Relaxed structures from a DFT study of these cases:
- an O vacancy with added Cl near the interface of amorphous Al2O3 on amorphous InGaZnO4
- an O vacancy near the interface of amorphous Al2O3 on amorphous InGaZnO4

They can include metastable forms and reference structures, such as a clean host or a free molecule. Learned potentials proposed many of the starting structures, and made any amorphous part.

A periodic cell (Al52ClGa20In20O157Zn20, net moment 1 μB), relaxed in r2SCAN:
270
Lattice="11 0 0 0 11 0 0 0 25.6374" pbc="T T T"
O 7.58 9.49 0.203
O 0.286 9.924 0.218
Ga 8.3 3.772 0.307
In 2.572 3.96 0.489
O 5.701 7.187 0.63
Zn 6.989 0.269 0.706
Zn 3.566 0.551 0.689
In 9.417 9.098 1.038
Ga 5.693 5.304 1.067
O 8.967 5.349 1.081
In 3.58 7.523 1.072
O 1.395 7.73 1.126
O 5.85 3.241 1.158
In 10.952 6.154 1.179
O 3.839 5.395 1.305
O 3.092 2.216 1.636
O 9.094 2.678 1.588
Zn 10.996 2.903 1.638
O 3.34 9.822 1.591
O 0.41 0.977 1.726
Zn 1.462 9.654 1.83
O 0.944 4.481 2.164
O 5.815 0.303 2.343
O 8.766 10.641 2.405
O 9.635 7.565 2.526
Ga 5.78 2.137 2.56
O 6.392 5.562 2.845
Zn 8.445 5.835 2.947
Ga 10.341 0.322 3.057
O 4.295 7.704 3.076
Ga 2.837 2.049 3.433
Zn 8.85 2.901 3.49
O 0.371 9.745 3.466
In 4.263 9.891 3.486
O 1.022 6.72 3.69
O 7.152 2.124 3.796
O 4.586 2.715 3.878
Zn 4.97 4.726 3.959
Ga 1.316 4.877 3.968
Ga 10.718 7.999 3.972
In 7.359 10.942 4.102
O 2.918 0.392 4.173
O 9.38 4.571 4.229
Zn 2.85 7.127 4.233
O 1.6 3.011 4.336
In 6.043 7.333 4.268
O 10.083 1.489 4.452
O 6.017 9.399 4.456
O 3.186 5.203 4.567
O 7.944 6.897 4.966
Zn 1.576 10.223 4.989
O 2.919 8.849 5.083
O 8.755 10.067 5.428
Ga 5.721 2.461 5.476
O 6.171 4.269 5.509
Zn 0.125 2.962 5.649
O 10.665 8.157 5.781
O 6.591 0.931 5.91
O 0.84 4.919 5.893
In 8.299 4.985 5.943
O 5.054 6.829 6.092
In 9.746 0.568 6.435
In 2.787 4.119 6.418
O 4.14 2.402 6.572
In 8.652 8.247 6.555
Zn 0.263 6.532 6.732
O 0.798 10.783 6.675
In 3.865 8.308 6.868
Zn 2.723 0.961 6.997
O 9.712 2.663 7.002
O 1.501 2.564 7.171
O 4.173 10.432 7.208
Zn 5.672 5.401 7.315
O 9.386 6.313 7.374
O 1.734 7.655 7.572
In 6.365 10.836 7.621
O 7.017 8.825 7.746
O 7.419 4.428 7.771
Ga 0.775 9.275 7.789
O 8.425 0.429 8.102
O 4.024 4.547 8.104
In 8.082 2.56 8.497
Ga 4.391 2.694 8.525
O 6.061 1.876 8.619
O 10.101 9.049 8.604
In 0.211 3.09 8.763
O 3.297 1.175 9.045
Zn 8.508 5.527 9.003
O 4.168 8.352 8.973
Ga 3.861 10.266 9.081
O 5.953 6.117 9.239
O 1.926 9.816 9.187
Zn 2.269 7.584 9.513
O 10.872 1.192 9.58
O 9.413 3.832 9.646
In 6.278 8.153 9.583
O 5.666 10.387 9.823
In 9.332 10.895 9.943
Zn 1.595 0.563 10.002
O 1.666 3.953 9.98
Ga 9.996 7.902 10.114
Ga 4.652 5.22 10.163
O 8.324 7.067 10.227
O 4.504 3.356 10.379
O 0.524 6.957 10.389
Zn 6.081 1.329 10.522
O 8.046 1.489 10.571
O 3.258 6.412 10.724
Ga 2.815 3.029 11.165
O 9.789 9.359 11.303
O 2.106 1.426 11.648
In 1.14 5.327 11.591
Cl 3.182 9.741 11.639
In 9.215 2.801 11.687
Zn 7.583 6.207 11.92
O 5.484 5.743 11.979
Ga 4.344 7.215 12.039
O 5.824 8.407 12.049
O 10.967 3.645 12.249
O 5.298 1.2 12.261
Zn 5.414 10.316 12.324
O 8.146 4.475 12.411
O 2.803 4.258 12.519
O 10.124 1.046 12.791
Ga 0.946 1.238 13.047
Ga 9.767 8.921 13.092
O 8.306 7.698 13.198
Zn 4.372 4.702 13.417
O 3.296 7.474 13.481
O 0.492 8.216 13.501
Ga 2.165 9.055 13.532
O 0.547 5.587 13.649
Ga 5.98 1.989 13.734
O 7.814 2.147 13.821
Ga 6.728 8.352 13.846
Al 0.065 3.951 14.035
O 1.498 10.743 14.006
O 5.901 3.791 14.08
Al 7.793 4.027 14.075
O 6.371 10.137 14.106
O 1.026 2.5 14.343
O 9.487 9.897 14.598
Al 0.581 6.904 14.721
In 9.345 1.029 14.805
O 9.466 3.785 14.86
O 7.479 5.56 15.04
O 3.083 9.204 15.2
O 4.137 5.673 15.3
Al 3.671 7.484 15.348
O 5.718 7.573 15.25
O 5.351 1.4 15.412
O 1.993 6.748 15.713
O 10.186 7.203 15.718
Al 6.239 10.892 15.706
O 3.105 3.384 15.837
Al 5.835 5.635 15.817
Al 1.948 10.444 15.754
Al 1.426 2.514 16.096
O 0.697 4.256 16.117
Al 2.477 5.028 16.086
Al 8.599 6.472 16.122
Al 9.813 8.966 16.081
O 7.877 0.257 16.265
O 8.15 8.251 16.34
O 2.286 1.011 16.352
Al 4.612 2.719 16.437
O 0.442 9.672 16.421
O 10.562 1.856 16.482
Al 9.838 3.552 16.676
O 5.746 4.078 16.803
O 5.523 9.726 16.803
Al 6.493 8.193 16.959
O 8.079 2.767 17.243
O 8.924 5.1 17.215
O 3.977 7.638 17.309
O 6.687 6.367 17.357
Al 7.288 4.271 17.647
O 2.715 10.147 17.712
Al 7.913 1.121 17.804
O 2.546 5.205 17.858
Al 4.181 9.297 17.861
O 4.304 1.92 17.963
O 1.552 2.579 18.09
Al 0.971 9.571 18.131
Al 2.639 1.056 18.189
Al 2.745 6.862 18.358
O 10.32 3.494 18.51
Al 1.167 4.303 18.636
O 1.378 7.927 18.566
O 10.188 9.082 18.606
O 6.488 0.505 18.654
Al 10.895 1.784 18.671
O 6.746 8.473 18.728
O 9.334 0.806 18.789
O 0.877 0.207 18.854
O 0.122 5.734 18.882
Al 9.467 5.023 19.22
Al 7.209 6.76 19.16
O 7.47 4.716 19.347
O 8.946 6.811 19.323
Al 10.697 7.417 19.284
Al 5.125 1.486 19.498
O 4.553 9.328 19.638
Al 9.48 10.295 19.691
Al 6.383 9.945 19.808
O 3.339 0.865 19.919
O 3.465 6.735 19.967
O 1.879 4.252 20.349
O 5.948 6.367 20.347
O 0.451 1.919 20.472
O 5.999 2.779 20.463
O 7.991 10.163 20.529
Al 0.978 0.203 20.745
Al 6.153 4.602 20.794
Al 4.856 7.748 20.757
O 2.049 9.744 20.843
O 5.574 0.327 20.892
O 9.781 4.698 20.951
O 0.109 7.459 21.009
Al 3.751 10.432 20.977
Al 2.957 5.469 21.076
O 10.444 10.382 21.113
Al 1.308 3.008 21.487
O 6.214 8.755 21.463
O 4.384 4.555 21.629
Al 6.608 1.639 21.832
Al 0.069 5.773 21.83
Al 1.659 8.171 21.78
O 3.624 8.285 22.002
O 1.843 6.291 22.17
Al 7.59 9.605 22.158
O 8.27 2.336 22.253
O 7.19 4.852 22.298
Al 8.869 4.192 22.394
O 2.7 2.456 22.5
O 1.016 0.462 22.554
O 0.465 3.998 22.646
O 3.873 10.933 22.775
Al 4.151 3.363 22.919
Al 10.611 10.245 22.896
O 6.988 0.096 23.016
O 9.066 9.078 23.005
O 5.615 2.389 23.128
O 9.787 5.938 23.094
Al 2.482 0.863 23.322
O 0.768 8.853 23.275
O 5.025 6.447 23.551
Al 4.151 7.92 23.63
Al 6.577 5.767 23.699
Al 9.283 7.46 23.771
Al 5.354 10.836 23.762
Al 8.717 1.735 23.879
O 10.005 0.542 24.192
O 9.321 3.549 24.196
O 7.578 7.171 24.182
O 5.366 9.126 24.247
Al 0.103 3.958 24.337
O 4.065 3.486 24.68
O 2.834 8.051 24.758
O 2.162 0.552 24.98
Al 5.72 2.649 25.021
Al 1.05 8.394 25.012
O 6.697 4.615 25.08
O 5.207 0.821 25.24
O 7.51 1.962 25.179
O 0.996 5.177 25.212
O 10.273 7.667 25.229
Al 6.567 8.231 25.199
O 0.596 2.595 25.336
Al 0.453 0.76 25.502

A periodic cell (Al52ClGa20In20O157Zn20, charge +1), relaxed in HSE06:
270
Lattice="11 0 0 0 11 0 0 0 25.6374" pbc="T T T"
O 7.573 9.469 0.213
O 0.257 9.91 0.218
Ga 8.303 3.761 0.296
In 2.586 3.959 0.482
O 5.691 7.199 0.624
Zn 6.928 0.237 0.653
Zn 3.543 0.554 0.663
In 3.576 7.524 1.049
In 9.403 9.076 1.033
Ga 5.687 5.317 1.052
O 8.984 5.331 1.074
In 10.956 6.137 1.145
O 1.391 7.715 1.11
O 5.843 3.235 1.159
O 3.836 5.402 1.287
O 3.066 2.217 1.63
O 9.087 2.684 1.596
Zn 10.995 2.892 1.605
O 3.334 9.825 1.585
O 0.396 0.961 1.715
Zn 1.456 9.652 1.802
O 0.925 4.475 2.175
O 5.819 0.295 2.328
Ga 5.802 2.12 2.549
O 9.651 7.545 2.51
O 8.789 10.582 2.453
O 6.379 5.578 2.84
Zn 8.445 5.811 2.922
Ga 10.355 0.302 3.057
O 4.294 7.711 3.054
Ga 2.85 2.032 3.425
Zn 8.851 2.871 3.496
O 0.394 9.731 3.463
In 4.267 9.889 3.457
O 1.048 6.709 3.701
O 7.154 2.083 3.802
O 4.602 2.688 3.865
Zn 4.983 4.695 3.948
Ga 10.745 7.985 3.935
Ga 1.346 4.868 3.959
In 7.367 10.921 4.097
O 2.927 0.374 4.157
O 9.319 4.554 4.247
Zn 2.87 7.117 4.217
In 6.022 7.338 4.248
O 1.642 3.007 4.355
O 6.016 9.396 4.415
O 10.108 1.464 4.461
O 3.205 5.189 4.566
O 7.903 6.902 4.965
Zn 1.592 10.201 4.985
O 2.937 8.833 5.084
Ga 5.728 2.432 5.466
O 6.168 4.242 5.506
O 8.732 10.075 5.465
Zn 0.141 2.952 5.656
O 10.633 8.131 5.736
O 6.609 0.916 5.92
O 0.857 4.905 5.884
In 8.252 5.008 5.928
O 5.069 6.844 6.088
In 9.757 0.548 6.442
In 2.796 4.068 6.381
In 8.647 8.229 6.511
O 4.162 2.367 6.566
Zn 0.264 6.534 6.691
O 0.794 10.75 6.67
In 3.868 8.307 6.854
Zn 2.762 0.957 7.018
O 9.749 2.608 7.026
O 1.518 2.549 7.182
O 4.203 10.413 7.198
Zn 5.647 5.383 7.316
O 9.376 6.317 7.344
O 1.721 7.668 7.574
In 6.405 10.822 7.616
O 7.066 8.817 7.746
O 7.437 4.417 7.755
Ga 0.801 9.291 7.831
O 4.012 4.515 8.036
O 8.451 0.424 8.121
In 8.103 2.554 8.496
Ga 4.422 2.703 8.525
O 6.093 1.883 8.645
O 10.141 9.069 8.65
In 0.225 3.047 8.773
O 4.19 8.338 8.938
O 3.352 1.16 9.046
Zn 8.542 5.514 8.983
Ga 3.901 10.248 9.062
O 5.952 6.102 9.245
O 1.978 9.816 9.195
Zn 2.281 7.557 9.507
In 6.274 8.13 9.536
O 10.944 1.144 9.558
O 9.428 3.805 9.633
O 5.719 10.343 9.755
In 9.39 10.904 9.945
Zn 1.67 0.561 10.036
O 1.625 3.962 9.992
Ga 9.999 7.912 10.136
O 8.336 7.06 10.214
Ga 4.698 5.24 10.255
O 4.479 3.394 10.362
O 0.516 6.953 10.406
Zn 6.146 1.245 10.518
O 8.105 1.469 10.577
O 3.302 6.45 10.725
Ga 2.803 3.071 11.163
O 9.754 9.368 11.314
In 1.092 5.32 11.608
Cl 3.193 9.755 11.647
O 2.123 1.464 11.668
In 9.203 2.795 11.738
Zn 7.611 6.228 11.942
O 5.49 5.767 12.007
Ga 4.351 7.244 12.063
O 5.825 8.425 12.069
O 5.357 1.187 12.253
O 10.944 3.654 12.279
O 8.138 4.479 12.414
Zn 5.365 10.313 12.44
O 2.803 4.316 12.493
O 10.142 1.054 12.818
Ga 0.961 1.255 13.069
Ga 9.762 8.942 13.111
O 8.302 7.722 13.201
Zn 4.35 4.714 13.461
O 3.299 7.499 13.493
O 0.482 8.232 13.511
O 0.512 5.607 13.646
Ga 2.158 9.06 13.555
Ga 5.997 1.995 13.738
O 7.83 2.159 13.813
Ga 6.734 8.357 13.877
O 1.518 10.755 14.012
O 5.9 3.791 14.069
Al 0.061 3.969 14.073
Al 7.787 4.043 14.083
O 6.366 10.135 14.15
O 1.043 2.525 14.346
O 9.48 9.91 14.617
Al 0.563 6.913 14.729
In 9.341 1.038 14.821
O 9.452 3.802 14.872
O 7.469 5.576 15.045
O 3.077 9.21 15.213
O 4.135 5.685 15.308
O 5.715 7.58 15.265
O 5.351 1.413 15.409
Al 3.66 7.493 15.365
O 1.984 6.749 15.703
O 10.17 7.214 15.725
Al 6.233 10.908 15.74
O 3.105 3.401 15.843
Al 5.832 5.653 15.834
Al 1.95 10.454 15.772
Al 1.42 2.529 16.102
O 0.691 4.27 16.09
Al 2.464 5.037 16.096
Al 8.584 6.483 16.14
Al 9.809 8.973 16.099
O 7.87 0.284 16.273
O 8.14 8.263 16.347
O 2.28 1.026 16.356
Al 4.61 2.732 16.441
O 0.44 9.678 16.421
O 10.551 1.871 16.466
Al 9.822 3.557 16.684
O 5.747 4.089 16.801
O 5.516 9.732 16.82
Al 6.487 8.201 16.974
O 8.918 5.108 17.223
O 8.077 2.782 17.259
O 3.96 7.643 17.314
O 6.691 6.376 17.361
Al 7.283 4.285 17.654
O 2.706 10.157 17.705
Al 7.912 1.137 17.816
O 2.523 5.216 17.862
Al 4.168 9.301 17.866
O 4.302 1.93 17.961
O 1.543 2.591 18.085
Al 0.964 9.579 18.132
Al 2.636 1.068 18.188
Al 2.731 6.868 18.368
O 10.323 3.505 18.508
O 1.37 7.938 18.574
O 10.18 9.088 18.592
O 6.485 0.517 18.656
Al 10.895 1.794 18.678
Al 1.157 4.309 18.653
O 6.726 8.469 18.738
O 9.337 0.816 18.787
O 0.872 0.214 18.854
O 0.116 5.741 18.895
Al 9.46 5.036 19.221
Al 7.203 6.76 19.172
O 8.94 6.82 19.319
Al 10.688 7.426 19.288
O 7.457 4.733 19.351
Al 5.12 1.493 19.497
O 4.541 9.338 19.638
Al 9.477 10.302 19.681
Al 6.372 9.952 19.811
O 3.34 0.872 19.908
O 3.464 6.735 19.966
O 1.88 4.254 20.355
O 5.944 6.375 20.363
O 0.455 1.923 20.468
O 5.987 2.791 20.465
O 7.987 10.164 20.514
Al 0.967 0.205 20.742
Al 6.145 4.611 20.805
Al 4.85 7.757 20.753
O 2.044 9.753 20.847
O 5.57 0.339 20.892
O 9.77 4.705 20.948
O 0.099 7.467 21.01
Al 3.742 10.443 20.965
Al 2.952 5.476 21.08
O 10.436 10.382 21.104
Al 1.305 3.011 21.486
O 6.201 8.777 21.456
O 4.375 4.562 21.645
Al 6.603 1.654 21.824
Al 0.059 5.777 21.82
Al 1.649 8.174 21.776
O 3.613 8.279 21.997
Al 7.587 9.616 22.144
O 8.261 2.346 22.25
O 1.829 6.295 22.162
O 7.181 4.853 22.308
Al 8.865 4.202 22.394
O 0.995 0.466 22.547
O 2.687 2.455 22.508
O 0.45 3.997 22.637
O 3.858 10.937 22.761
Al 4.144 3.355 22.917
Al 10.599 10.242 22.885
O 6.992 0.106 23.007
O 9.055 9.077 22.993
O 5.604 2.379 23.128
O 9.781 5.937 23.087
Al 2.463 0.855 23.312
O 0.755 8.855 23.272
O 5.031 6.471 23.573
Al 4.147 7.936 23.623
Al 6.573 5.77 23.703
Al 5.348 10.852 23.728
Al 9.28 7.461 23.757
Al 8.701 1.731 23.866
O 9.986 0.534 24.18
O 9.315 3.546 24.195
O 7.58 7.17 24.179
O 5.365 9.145 24.234
Al 0.1 3.935 24.325
O 4.066 3.481 24.679
O 2.83 8.062 24.754
O 2.137 0.531 24.966
Al 5.716 2.648 25.017
Al 1.039 8.394 25.002
O 6.693 4.626 25.095
O 5.197 0.817 25.224
O 7.502 1.966 25.172
O 1.003 5.132 25.217
O 10.268 7.659 25.22
Al 6.555 8.227 25.176
O 0.575 2.569 25.321
Al 0.429 0.744 25.485
